Relaxed structures from a DFT study of interstitial C in AlN (P63mc)

They can include metastable forms, forms that only their symmetry keeps from distorting, and reference structures, such as a clean host or a free molecule. Many lattices were held, and may come from another functional. Learned potentials proposed many of the starting structures, and made any amorphous part.

A supercell with the defect (80 Al, 1 C and 80 N atoms, charge +1, net moment 1 μB), relaxed in HSE06:
161
Lattice="-12.4285 0 0 6.2142 -5.3817 9.9579 -1.5536 13.4542 0" pbc="T T T"
Al -10.868 4.477 0.006
Al -4.662 4.483 0.004
Al -1.552 4.482 0
Al -9.32 7.178 0
Al -6.21 7.179 0
Al -3.107 7.171 0.004
Al -10.876 9.871 0.003
Al -7.771 9.864 -0.001
Al -4.664 9.864 0.001
Al -6.22 12.557 0
N -9.735 1.516 1.446
N -10.918 -0.964 1.884
N -7.751 -0.904 1.91
N -4.66 -0.897 1.907
N -1.563 -0.899 1.904
N -6.14 1.798 1.893
N -3.102 1.804 1.891
N -0.061 1.79 1.883
N -10.87 4.509 1.915
N -4.653 4.485 1.903
N -1.543 4.485 1.901
N -7.72 4.558 1.893
N -9.321 7.18 1.902
N -6.191 7.198 1.9
N -3.105 7.169 1.903
N -0.008 7.185 1.897
N -1.571 9.84 1.9
N -10.876 9.873 1.901
N -7.764 9.853 1.902
N -4.658 9.869 1.905
C -8.922 2.038 2.218
Al 1.315 0.751 2.515
Al -4.607 0.898 2.491
Al -1.594 0.894 2.489
Al -6.199 3.597 2.499
Al -3.099 3.594 2.488
Al 0.003 3.588 2.494
Al -10.896 6.317 2.491
Al -7.737 6.341 2.485
Al -4.652 6.276 2.485
Al -1.552 6.278 2.488
Al -9.328 8.974 2.486
Al -6.202 8.978 2.493
Al -3.117 8.955 2.494
Al -0.005 8.974 2.483
Al -7.751 11.629 2.485
Al -1.59 11.611 2.485
Al -10.878 11.66 2.493
Al -4.663 11.654 2.494
Al -7.482 0.777 2.643
Al -9.279 3.91 2.647
N -9.318 -1.788 4.392
N -6.215 -1.791 4.381
N -3.106 -1.794 4.401
N 0.003 -1.789 4.383
N -4.65 0.903 4.392
N -1.544 0.901 4.388
N 1.57 0.905 4.359
N -6.216 3.587 4.401
N -3.102 3.586 4.39
N 0.007 3.59 4.394
N -7.771 6.283 4.382
N -4.657 6.272 4.381
N -1.55 6.277 4.387
N 1.548 6.286 4.391
N -9.331 8.969 4.381
N -6.214 8.972 4.401
N -3.112 8.969 4.401
N -0.003 8.972 4.383
N -7.719 0.874 4.483
N -9.32 3.644 4.485
Al -7.763 -0.928 5.026
Al -4.665 -0.893 4.974
Al -1.548 -0.892 4.973
Al 1.56 -0.905 4.988
Al -9.3 1.807 4.991
Al -6.177 1.809 5.035
Al -3.097 1.798 4.988
Al 0.002 1.806 4.989
Al -7.738 4.509 5.032
Al -4.652 4.485 4.982
Al -1.553 4.486 4.981
Al 1.528 4.511 5.027
Al -9.325 7.179 4.979
Al -6.209 7.164 4.959
Al -3.106 7.166 4.968
Al -0.007 7.182 4.98
Al -7.783 9.868 4.957
Al -4.661 9.867 4.986
Al -1.551 9.868 4.97
Al 1.547 9.865 4.975
N -6.248 -3.578 6.842
N -6.222 7.14 6.844
N -3.118 -3.593 6.917
N 0.006 -3.581 6.865
N 3.096 -3.586 6.873
N -7.769 -0.907 6.908
N -4.672 -0.889 6.87
N -1.545 -0.888 6.868
N 1.554 -0.893 6.879
N -6.203 1.8 6.915
N -3.103 1.792 6.885
N 0.009 1.795 6.88
N 3.107 1.791 6.88
N -7.761 4.481 6.91
N -4.658 4.481 6.882
N -1.553 4.481 6.881
N 1.543 4.491 6.908
N -9.327 7.173 6.877
N -3.107 7.161 6.865
N -0.006 7.176 6.88
Al -3.108 -1.757 7.425
Al -6.278 8.932 7.366
Al -3.078 8.949 7.42
Al -6.213 -1.799 7.474
Al 0.001 -1.792 7.466
Al 3.102 -1.798 7.479
Al -7.765 0.896 7.476
Al -4.654 0.898 7.485
Al -1.547 0.904 7.469
Al 1.557 0.897 7.479
Al -6.206 3.594 7.494
Al -3.106 3.588 7.473
Al -0.005 3.589 7.481
Al 3.103 3.588 7.475
Al -7.778 6.275 7.474
Al -4.663 6.275 7.46
Al -1.554 6.273 7.47
Al 1.547 6.286 7.48
Al -0.002 8.968 7.464
Al 3.09 8.969 7.458
N -4.762 -4.543 9.226
N -1.55 -4.491 9.323
N -3.108 -1.787 9.329
N 1.544 -4.487 9.363
N 4.636 -4.49 9.357
N -6.206 -1.801 9.376
N -0.004 -1.795 9.37
N 3.103 -1.794 9.374
N -4.656 0.89 9.382
N -1.552 0.901 9.367
N 1.553 0.894 9.374
N 4.661 0.895 9.374
N -6.213 3.59 9.385
N -3.111 3.59 9.373
N -0.005 3.588 9.375
N 3.098 3.579 9.372
N -7.79 6.263 9.369
N -4.666 6.286 9.368
N -1.562 6.28 9.375
N 1.543 6.278 9.377
Al -3.183 -3.634 9.542
Al -6.239 -3.602 9.926
Al -0.003 -3.59 9.944
Al 3.096 -3.588 9.949
Al -1.553 -0.892 9.946
Al -6.239 7.159 9.927
Al -6.215 1.793 9.957
Al 4.649 4.472 9.957
Al -3.114 7.183 9.955
Al 3.094 7.173 9.955
